Relaxed structures: PbHfO3/Sr0.5Pb0.5HfO3 on CaZrO3(001)

Each layer is strained to the substrate's lattice, and an alloy is one ordered cell. In a superlattice, the layers' middles were held while the interfaces relaxed.

Bulk PbHfO3, strained in its (001) plane, started from a⁻a⁻c⁺ tilts (PbHfO3), relaxed in r2SCAN:
{"group": "Pnma", "cell": {"a": 5.671, "b": 8.405, "c": 5.671}, "sites": [["Hf", "4a", 0, 0, 0], ["O", "4c", 0.0065, 0.25, 0.0516], ["O", "8d", 0.2013, 0.024, 0.7011], ["Pb", "4c", 0.015, 0.75, 0.5032]]}

Bulk Sr0.5Pb0.5HfO3, strained in its (001) plane, started from a⁻a⁻c⁺ tilts (Sr0.5Pb0.5HfO3), relaxed in r2SCAN:
{"group": "P2_1/m", "cell": {"a": 5.671, "b": 8.349, "c": 5.671, "beta": 90.0}, "sites": [["Hf", "2a", 0, 0, 0], ["Hf", "2d", 0.5, 0, 0.5], ["O", "2e", 0.0524, 0.75, 0.0159], ["O", "2e", 0.4452, 0.75, 0.5018], ["O", "4f", 0.2067, 0.0339, 0.2934], ["O", "4f", 0.3009, 0.0208, 0.8005], ["Pb", "2e", 0.0034, 0.75, 0.4829], ["Sr", "2e", 0.4954, 0.25, 0.0219]]}

Bulk Sr0.5Pb0.5HfO3, strained in its (001) plane, started from a⁻a⁻c⁻ tilts (Sr0.5Pb0.5HfO3), relaxed in r2SCAN:
{"group": "P2/c", "cell": {"a": 5.671, "b": 5.671, "c": 8.384, "beta": 90.26}, "sites": [["Hf", "2c", 0, 0.5, 0], ["Hf", "2d", 0.5, 0, 0], ["O", "2e", 0, 0.467, 0.75], ["O", "2f", 0.5, 0.0277, 0.75], ["O", "4g", 0.1972, 0.1973, 0.0128], ["O", "4g", 0.3075, 0.3078, 0.489], ["Pb", "2e", 0, 0.0124, 0.75], ["Sr", "2f", 0.5, 0.4968, 0.75]]}

A superlattice of the two layers (24 Hf, 72 O, 17 Pb and 7 Sr atoms), relaxed in r2SCAN:
120
Lattice="5.671 0 0 0 5.671 0 0 -0.2549 50.4112" pbc="T T T"
Hf 5.667 0 -0.005
O 3.935 1.1 -0.003
Hf 2.835 2.84 -0.002
O 4.555 3.95 0.149
Pb 2.783 0.031 2.066
O 0.183 0.109 2.104
O 2.653 2.703 2.105
Pb 0.062 2.781 2.133
O 3.957 4.53 4.068
Hf 0.005 -0.021 4.209
O 4.575 1.711 4.154
Hf 2.842 2.809 4.211
O 1.116 3.924 4.259
O 1.727 1.089 4.356
Pb 5.622 2.831 6.314
O 3.024 2.855 6.316
Pb 2.897 5.608 6.318
O 5.484 5.576 6.316
O 1.111 1.676 8.32
O 1.725 4.511 8.32
Hf 2.836 2.787 8.424
Hf 0 5.622 8.424
O 3.946 1.063 8.527
O 4.56 3.898 8.527
Pb 0.059 2.775 10.529
O 2.641 2.775 10.529
O 0.195 5.61 10.529
Pb 2.777 5.61 10.529
O 4.56 1.651 12.532
O 3.946 4.487 12.532
Hf 2.836 2.763 12.635
Hf 0 5.598 12.635
O 1.725 1.039 12.739
O 1.111 3.874 12.739
O 3.03 2.751 14.741
Pb 5.612 2.751 14.741
Pb 2.894 5.586 14.741
O 5.476 5.586 14.741
O 1.102 1.631 16.728
Hf 2.832 2.736 16.849
O 1.717 4.458 16.774
Hf 5.666 5.573 16.849
O 3.935 1.006 16.93
O 4.554 3.851 16.969
Pb 2.771 -0.084 18.967
O 0.182 -0.018 18.956
O 2.65 2.647 18.956
Pb 0.05 2.684 18.952
O 4.554 1.603 21.024
O 3.927 4.452 20.961
Hf 2.827 2.714 21.063
O 1.103 3.825 21.108
Hf 5.663 5.55 21.067
O 1.727 0.983 21.237
Pb 5.601 2.76 23.141
O 3.005 2.802 23.159
O 5.527 5.417 23.159
Sr 2.847 5.523 23.187
O 1.132 1.561 25.093
O 1.742 4.434 25.23
O 3.929 0.952 25.288
Hf 2.835 2.692 25.257
Hf 0 5.528 25.259
O 4.538 3.825 25.424
Sr 2.825 5.526 27.343
O 0.143 -0.036 27.354
Pb 0.071 2.627 27.363
O 2.663 2.595 27.354
O 3.931 4.417 29.328
O 4.567 1.567 29.394
Hf 2.84 2.669 29.45
O 1.124 3.794 29.507
Hf 0.003 5.511 29.451
O 1.751 0.927 29.573
O 3.015 2.697 31.547
Pb 5.61 2.701 31.544
O 5.516 5.445 31.547
Sr 2.861 5.495 31.552
O 1.119 1.537 33.537
Hf 2.836 2.655 33.644
O 1.746 4.4 33.552
Hf 0 5.491 33.644
O 3.925 0.911 33.736
O 4.552 3.773 33.751
Pb 0.07 2.646 35.74
O 2.648 2.646 35.74
O 0.157 5.482 35.74
Sr 2.818 5.482 35.74
O 4.552 1.519 37.729
O 3.925 4.381 37.744
Hf 2.836 2.637 37.836
Hf 0 5.472 37.836
O 1.746 0.892 37.928
O 1.119 3.755 37.943
O 3.023 2.627 39.932
Pb 5.601 2.627 39.932
Sr 2.853 5.463 39.932
O 5.514 5.463 39.932
O 1.113 1.502 41.902
Hf 2.832 2.615 42.028
O 1.74 4.36 41.954
Hf 5.666 5.453 42.026
O 3.92 0.871 42.1
O 4.542 3.742 42.155
Sr 2.809 -0.221 44.115
O 0.15 -0.143 44.123
Pb 0.06 2.562 44.129
O 2.655 2.55 44.123
O 3.92 4.344 46.087
O 4.544 1.478 46.171
Hf 2.83 2.602 46.219
Hf 5.666 5.433 46.216
O 1.736 0.858 46.347
O 1.107 3.712 46.262
Pb 5.604 2.646 48.31
O 3.002 2.686 48.315
O 5.526 5.304 48.314
Sr 2.846 5.416 48.312
O 1.134 1.447 50.235
O 1.735 4.315 50.349
